Relaxed structures from a DFT study of N on O's site next to N on O's site in HfO2 (P21/c); on the O site with 3 Hf at a mean 2.08 Å and the O site with 3 Hf at a mean 2.08 Å

They can include metastable forms, forms that only their symmetry keeps from distorting, and reference structures, such as a clean host or a free molecule. Many lattices were held, and may come from another functional. Learned potentials proposed many of the starting structures, and made any amorphous part.

A supercell with the defect (48 Hf, 2 N and 94 O atoms, charge +2, net moment 2 μB), relaxed in HSE06:
144
Lattice="-4.2489 10.3633 -5.2169 4.2489 10.3633 5.2169 11.0918 -5.1816 -5.2374" pbc="T T T"
Hf 7.584 5.181 -8.964
O 6.22 6.467 -7.906
O 6.65 3.841 -7.718
O 6.634 9.044 -7.738
N 8.795 6.568 -7.503
O 8.487 0.898 -7.05
O 8.479 11.254 -7.064
O 3.371 6.065 -7.039
Hf 5.061 10.164 -6.765
Hf 5.046 4.967 -6.728
Hf 7.299 2.367 -6.295
Hf 2.189 7.572 -6.316
Hf 7.23 7.647 -6.273
O 9.058 -1.73 -6.023
O 3.889 3.47 -5.998
O 8.968 3.593 -6.03
O -1.223 8.659 -6.004
O 3.909 8.652 -6.019
O 8.964 8.729 -5.984
O 10.851 1.255 -5.359
O 10.862 6.423 -5.38
O 5.743 1.254 -5.335
O 0.624 6.456 -5.341
O 5.723 6.45 -5.324
O 0.613 11.649 -5.321
O 5.725 11.611 -5.348
O 10.847 11.602 -5.35
O 6.201 3.926 -5.112
O 1.098 9.12 -5.111
O 6.215 9.095 -5.114
O 8.123 6.765 -4.601
O 8.069 1.71 -4.458
O 8.03 12.038 -4.458
O 2.932 6.893 -4.42
O 2.945 12.084 -4.44
Hf 9.763 2.824 -4.156
Hf -0.471 7.978 -4.156
Hf 9.765 7.983 -4.169
Hf 9.697 13.104 -4.166
Hf 9.78 -2.371 -4.139
Hf 4.64 2.796 -4.13
Hf 4.634 7.971 -4.125
Hf -0.319 13.236 -4.074
Hf 4.663 13.175 -4.144
Hf 6.869 0.215 -3.711
Hf 12.004 0.226 -3.715
Hf 1.76 5.403 -3.709
Hf 6.873 5.386 -3.705
Hf 11.988 5.401 -3.717
Hf 1.804 10.583 -3.711
Hf 6.859 10.564 -3.684
Hf 11.977 10.571 -3.715
Hf 6.882 15.759 -3.713
N -2.191 12.127 -3.47
O 8.586 -0.888 -3.428
O 3.442 4.266 -3.362
O 8.563 4.272 -3.391
O 8.552 9.422 -3.386
O -1.685 9.496 -3.399
O 3.487 9.483 -3.41
O 3.487 14.671 -3.41
O 8.603 14.656 -3.41
O 10.416 1.346 -2.751
O 10.435 6.517 -2.752
O 5.304 1.33 -2.724
O 0.2 6.514 -2.734
O 5.293 6.489 -2.716
O 0.299 11.706 -2.728
O 5.31 11.689 -2.728
O 10.413 11.694 -2.735
O 5.325 16.882 -2.737
O 5.786 -1.324 -2.504
O 5.775 3.846 -2.496
O 0.657 3.854 -2.523
O 10.894 3.858 -2.529
O 0.662 9.025 -2.504
O 5.787 9.012 -2.503
O 10.903 9.032 -2.511
O 0.702 14.225 -2.491
O 5.802 14.206 -2.508
O 7.653 6.114 -1.875
O 7.62 0.888 -1.842
O 2.49 6.014 -1.795
O 12.752 6.067 -1.842
O 2.533 11.223 -1.803
O 7.63 11.25 -1.834
O 2.53 16.43 -1.821
O 2.468 0.883 -1.72
Hf 4.212 -0.2 -1.516
Hf 4.206 4.948 -1.515
Hf -0.915 4.989 -1.532
Hf 9.335 4.974 -1.544
Hf -0.798 10.117 -1.544
Hf 4.231 10.143 -1.519
Hf 9.329 10.133 -1.536
Hf -0.908 15.343 -1.521
Hf 4.244 15.332 -1.541
Hf 1.272 2.45 -1.191
Hf 6.455 2.38 -1.102
Hf 11.525 2.372 -1.122
Hf 1.347 7.538 -1.083
Hf 6.445 7.557 -1.089
Hf 11.567 7.558 -1.102
Hf 1.36 12.731 -1.083
Hf 6.437 12.729 -1.085
Hf 1.334 17.898 -1.098
O 8.151 3.488 -0.8
O 13.237 3.462 -0.824
O 3.055 8.628 -0.811
O 8.145 8.672 -0.774
O 3.053 13.835 -0.81
O 3.007 3.383 -0.689
O -0.064 1.235 -0.083
O 4.882 6.44 -0.116
O 10.014 6.446 -0.128
O 4.878 11.62 -0.114
O 0.277 3.9 0.112
O 10.472 3.923 0.095
O 5.38 3.951 0.105
O 0.247 9.098 0.094
O 5.358 9.111 0.121
O 10.481 9.101 0.1
O 0.23 14.267 0.112
O 5.355 14.299 0.102
O 0.178 19.401 0.082
O 2.071 6.906 0.792
O 7.208 6.897 0.779
O 12.357 6.863 0.768
O 2.072 12.08 0.791
O 7.179 12.068 0.811
O 2.062 17.26 0.791
Hf 3.797 7.981 1.075
Hf 8.908 8.004 1.081
Hf 3.775 13.176 1.054
Hf 6.044 5.428 1.525
Hf 6.005 10.569 1.536
O 2.661 4.354 1.802
O 2.612 9.487 1.807
O 7.715 9.496 1.836
O 2.603 14.676 1.81
O 4.462 6.524 2.496
O 4.432 11.714 2.484
O 4.916 9.034 2.724
Hf 3.336 10.125 3.663

A supercell with the defect (48 Hf, 2 N and 94 O atoms, charge +2), relaxed in HSE06:
144
Lattice="-4.2489 10.3633 -5.2169 4.2489 10.3633 5.2169 11.0918 -5.1816 -5.2374" pbc="T T T"
Hf 7.484 5.346 -8.913
O 6.103 6.548 -7.931
O 6.636 3.836 -7.713
O 6.653 9.028 -7.735
O 8.464 6.015 -7.095
O 8.496 11.216 -7.064
O 8.465 0.861 -7.034
O 3.35 6.039 -7.032
Hf 5.093 10.148 -6.758
Hf 5.042 4.96 -6.719
Hf 7.303 2.378 -6.309
Hf 2.21 7.579 -6.33
Hf 7.303 7.551 -6.3
O 9.048 -1.721 -6.059
O 9.043 3.483 -6.122
O -1.183 8.615 -6.074
O 3.891 3.463 -6.009
O 3.927 8.638 -6.041
O 9.024 8.628 -6.019
O 10.846 1.255 -5.365
O 10.963 -3.885 -5.322
O 5.737 1.258 -5.337
O 5.738 6.429 -5.327
O 10.857 6.446 -5.303
O 0.604 6.487 -5.33
O 0.693 11.631 -5.341
O 5.733 11.612 -5.349
O 10.865 11.603 -5.348
O 6.208 3.918 -5.107
O 1.156 9.107 -5.134
O 6.224 9.093 -5.118
O 8.054 1.74 -4.443
O 2.941 6.889 -4.438
O 8.06 6.879 -4.44
O 2.942 12.093 -4.403
O 8.031 12.062 -4.448
N -1.734 11.342 -4.295
Hf 9.744 -2.334 -4.154
Hf 9.77 2.805 -4.157
Hf -0.405 7.976 -4.222
Hf 9.718 13.127 -4.161
Hf 4.645 2.795 -4.134
Hf 4.654 7.978 -4.141
Hf 9.755 8.007 -4.129
N -1.488 10.14 -4.077
Hf -0.325 13.19 -4.127
Hf 4.665 13.175 -4.141
Hf 6.87 0.225 -3.715
Hf 12.002 0.193 -3.712
Hf 1.775 5.409 -3.708
Hf 6.869 5.388 -3.694
Hf 11.998 5.404 -3.676
Hf 1.769 10.587 -3.698
Hf 6.855 10.568 -3.699
Hf 11.982 10.598 -3.713
Hf 6.878 15.761 -3.716
O 8.597 -0.846 -3.441
O 3.45 4.275 -3.371
O 8.599 4.311 -3.439
O 3.448 9.468 -3.41
O 8.578 9.49 -3.413
O 3.493 14.698 -3.421
O 8.615 14.685 -3.432
O 10.435 1.335 -2.756
O 5.309 1.331 -2.731
O 0.214 6.528 -2.747
O 5.286 6.496 -2.717
O 10.432 6.53 -2.718
O 0.221 11.738 -2.662
O 5.295 11.688 -2.73
O 10.412 11.702 -2.734
O 5.311 16.888 -2.729
O 5.792 -1.322 -2.521
O 0.66 3.846 -2.534
O 5.775 3.841 -2.493
O 10.9 3.849 -2.519
O 5.773 9.017 -2.509
O 10.908 9.049 -2.52
O 0.471 9.055 -2.525
O 0.703 14.23 -2.505
O 5.796 14.207 -2.517
O 2.485 0.892 -1.781
O 7.63 0.874 -1.834
O 2.485 6.031 -1.799
O 7.616 6.053 -1.816
O 12.745 6.056 -1.809
O 2.483 11.206 -1.793
O 7.612 11.244 -1.824
O 2.489 16.408 -1.773
Hf 4.232 -0.193 -1.541
Hf -0.914 4.995 -1.547
Hf 4.205 4.954 -1.52
Hf 9.339 4.972 -1.538
Hf 4.209 10.141 -1.528
Hf 9.326 10.154 -1.537
Hf -0.894 15.306 -1.526
Hf 4.236 15.343 -1.55
Hf -0.863 10.241 -1.403
Hf 1.27 2.436 -1.205
Hf 6.48 2.371 -1.105
Hf 11.545 2.364 -1.119
Hf 1.307 7.55 -1.091
Hf 6.44 7.554 -1.091
Hf 11.55 7.57 -1.098
Hf 6.43 12.732 -1.094
Hf 1.355 12.759 -1.07
Hf 1.315 17.927 -1.089
O 13.26 3.44 -0.84
O 8.175 3.465 -0.809
O 3.014 8.637 -0.81
O 8.155 8.648 -0.809
O 3.07 13.812 -0.836
O 3.002 3.391 -0.716
O 4.873 6.433 -0.115
O 9.993 6.442 -0.12
O 4.866 11.624 -0.12
O 0.274 3.906 0.095
O 5.367 3.937 0.108
O 10.483 3.924 0.092
O 0.242 9.125 0.122
O 5.334 9.108 0.107
O 10.476 9.11 0.09
O 0.242 14.286 0.111
O 5.352 14.323 0.089
O 0.174 19.462 0.103
O 2.07 6.873 0.78
O 7.177 6.93 0.81
O 12.31 6.908 0.78
O 2.068 12.103 0.813
O 7.166 12.085 0.801
O 2.028 17.419 0.88
Hf 3.782 13.181 1.047
Hf 3.78 7.973 1.069
Hf 8.903 8.001 1.071
Hf 6.029 5.424 1.531
Hf 6.007 10.572 1.517
O 2.578 4.171 1.828
O 2.615 9.487 1.815
O 7.733 9.52 1.8
O 2.633 14.733 1.759
O 4.433 6.511 2.491
O 4.428 11.707 2.482
O 4.922 9.028 2.724
Hf 3.344 10.128 3.678
